Relaxed surfaces of Hf3ZnN (Cmcm)

Miller indices refer to the conventional cell with roughly a = 3.3 Å, b = 11.2 Å, c = 8.7 Å. A slab's termination, or an adsorbate's site, needn't be the most stable one. Unless it was free, the lattice is the bulk crystal's, which may come from another functional.

A (010) slab with Zn2 beyond the crystal's formula (12 Hf, 4 N and 6 Zn atoms), relaxed in r2SCAN:
22
Lattice="3.3143 0 0 0 8.7623 0 0 0 26.3057" pbc="T T F"
Zn 0 6.572 7.311
Zn 1.657 2.191 7.687
Hf 1.657 4.903 8.935
Hf 1.657 8.241 8.935
Hf 0 2.191 9.833
N 0 4.413 10.328
N 0 8.731 10.328
Hf 0 6.572 10.99
Hf 1.657 0.401 11.782
Hf 1.657 3.98 11.782
Zn 0 2.191 13.13
Zn 1.657 6.572 13.176
Hf 0 4.782 14.524
Hf 0 8.361 14.524
Hf 1.657 2.191 15.316
N 1.657 0.032 15.978
N 1.657 4.35 15.978
Hf 1.657 6.572 16.473
Hf 0 0.522 17.371
Hf 0 3.86 17.371
Zn 0 6.572 18.619
Zn 1.657 2.191 18.995

A (010) slab with Zn2 beyond the crystal's formula (24 Hf, 8 N and 10 Zn atoms), relaxed in r2SCAN:
42
Lattice="3.3143 0 0 0 17.5247 0 0 0 26.3057" pbc="T T F"
Zn 0 15.338 7.305
Zn 1.657 2.212 7.687
Zn 1.657 10.935 7.677
Hf 1.657 13.659 8.928
Hf 1.657 17.014 8.934
Hf 1.657 4.887 8.982
Hf 1.657 8.256 8.974
Hf 0 2.192 9.824
Hf 0 10.953 9.812
N 0 4.418 10.33
N 0 8.728 10.323
N 0 13.169 10.322
N 0 17.498 10.328
Hf 0 6.574 10.977
Hf 0 15.333 10.979
Hf 1.657 0.401 11.78
Hf 1.657 3.982 11.785
Hf 1.657 9.166 11.777
Hf 1.657 12.739 11.773
Zn 0 2.192 13.139
Zn 0 10.951 13.139
Zn 1.657 6.573 13.167
Zn 1.657 15.332 13.167
Hf 0 4.786 14.533
Hf 0 8.358 14.529
Hf 0 13.542 14.521
Hf 0 17.123 14.526
Hf 1.657 2.192 15.327
Hf 1.657 10.951 15.329
N 1.657 0.026 15.978
N 1.657 4.356 15.984
N 1.657 8.797 15.983
N 1.657 13.107 15.976
Hf 1.657 6.571 16.494
Hf 1.657 15.333 16.482
Hf 0 9.269 17.332
Hf 0 12.638 17.323
Hf 0 0.511 17.372
Hf 0 3.866 17.378
Zn 0 6.59 18.629
Zn 0 15.313 18.619
Zn 1.657 2.187 19

A (010) slab with Hf6N2 beyond the crystal's formula (18 Hf, 6 N and 4 Zn atoms), relaxed in r2SCAN:
28
Lattice="3.3143 0 0 0 8.7623 0 0 0 29.1106" pbc="T T F"
Hf 0 4.928 7.6
Hf 0 8.215 7.6
Hf 1.657 2.191 8.347
N 1.657 4.403 8.937
N 1.657 8.74 8.937
Hf 1.657 6.572 9.582
Hf 0 0.437 10.374
Hf 0 3.944 10.374
Zn 1.657 2.191 11.801
Zn 0 6.572 11.765
Hf 1.657 4.783 13.111
Hf 1.657 8.36 13.111
Hf 0 2.191 14.025
N 0 0 14.555
N 0 4.381 14.555
Hf 0 6.572 15.085
Hf 1.657 0.402 15.999
Hf 1.657 3.979 15.999
Zn 0 2.191 17.345
Zn 1.657 6.572 17.309
Hf 0 4.818 18.736
Hf 0 8.325 18.736
Hf 1.657 2.191 19.529
N 1.657 0.022 20.174
N 1.657 4.359 20.174
Hf 1.657 6.572 20.764
Hf 0 0.547 21.511
Hf 0 3.834 21.511

A (010) slab (12 Hf, 4 N and 4 Zn atoms), relaxed in r2SCAN:
20
Lattice="3.3143 0 0 0 8.7623 0 0 0 26.3057" pbc="T T F"
Zn 0 6.572 7.239
Hf 1.657 4.985 8.972
Hf 1.657 8.158 8.972
Hf 0 2.191 9.792
N 0 4.4 10.337
N 0 8.743 10.337
Hf 0 6.572 11.018
Hf 1.657 0.43 11.777
Hf 1.657 3.951 11.777
Zn 0 2.191 13.133
Zn 1.657 6.572 13.173
Hf 0 4.811 14.529
Hf 0 8.333 14.529
Hf 1.657 2.191 15.288
N 1.657 0.019 15.968
N 1.657 4.362 15.968
Hf 1.657 6.572 16.514
Hf 0 0.604 17.334
Hf 0 3.777 17.334
Zn 1.657 2.191 19.067

A (010) slab with Hf6Zn6 beyond the crystal's formula (24 Hf, 6 N and 12 Zn atoms), relaxed in r2SCAN:
42
Lattice="6.6287 0 0 0 8.7623 0 0 0 26.3057" pbc="T T F"
Zn 6.606 6.548 7.309
Zn 3.32 6.565 7.336
Zn 1.712 2.155 7.69
Zn 4.912 2.16 7.688
Hf 1.647 4.864 8.919
Hf 4.972 4.867 8.929
Hf 1.591 8.202 8.884
Hf 5.012 8.215 8.902
Hf 6.622 2.168 9.828
Hf 3.315 2.16 9.856
N 3.314 4.403 10.323
N 6.623 4.408 10.32
N 6.622 8.743 10.311
Hf 3.3 6.617 10.932
Hf 0.004 6.588 10.977
Hf 1.586 0.371 11.824
Hf 5.041 0.395 11.841
Hf 1.66 4.013 11.769
Hf 4.967 4.002 11.782
Zn 0.037 2.222 13.134
Zn 3.277 2.197 13.111
Zn 4.934 6.541 13.171
Zn 1.694 6.565 13.194
Hf 3.312 4.75 14.537
Hf 0.004 4.76 14.523
Hf 3.385 8.392 14.481
Hf 6.559 8.368 14.465
Hf 4.967 2.175 15.328
Hf 1.671 2.145 15.374
N 4.978 0.019 15.995
N 1.658 4.359 15.982
N 4.977 4.354 15.986
Hf 1.656 6.603 16.45
Hf 4.978 6.595 16.477
Hf 6.588 0.547 17.404
Hf 3.38 0.56 17.421
Hf 3.325 3.898 17.386
Hf 6.628 3.895 17.376
Zn 0.059 6.603 18.617
Zn 3.26 6.607 18.616
Zn 1.652 2.197 18.97
Zn 4.994 2.214 18.997

A (010) slab with Hf12Zn8 beyond the crystal's formula (24 Hf, 4 N and 12 Zn atoms), relaxed in r2SCAN:
40
Lattice="6.6287 0 0 0 8.7623 0 0 0 26.3057" pbc="T T F"
Zn 6.511 6.572 7.278
Zn 3.313 6.572 7.359
Zn 1.831 2.191 7.715
Zn 4.751 2.191 7.71
Hf 1.542 4.923 8.866
Hf 4.96 4.899 8.934
Hf 1.542 8.221 8.866
Hf 4.96 8.245 8.934
Hf 6.597 2.191 9.803
Hf 3.3 2.191 9.952
N 6.586 4.394 10.312
N 6.586 8.75 10.312
Hf 3.241 6.572 10.807
Hf 6.61 6.572 10.996
Hf 1.572 0.334 11.783
Hf 1.572 4.047 11.783
Hf 5.052 0.421 11.871
Hf 5.052 3.96 11.871
Zn 3.177 2.191 13.089
Zn 4.801 6.572 13.128
Zn 0.17 2.191 13.178
Zn 1.794 6.572 13.217
Hf 6.548 4.802 14.434
Hf 6.548 8.341 14.434
Hf 3.399 4.715 14.523
Hf 3.399 8.428 14.523
Hf 4.99 2.191 15.31
Hf 1.731 2.191 15.499
N 5.014 0.013 15.993
N 5.014 4.369 15.993
Hf 1.672 6.572 16.354
Hf 5.003 6.572 16.503
Hf 0.011 0.517 17.371
Hf 3.43 0.541 17.439
Hf 3.43 3.84 17.439
Hf 0.011 3.864 17.371
Zn 0.22 6.572 18.596
Zn 3.14 6.572 18.591
Zn 1.658 2.191 18.947
Zn 5.09 2.191 19.028
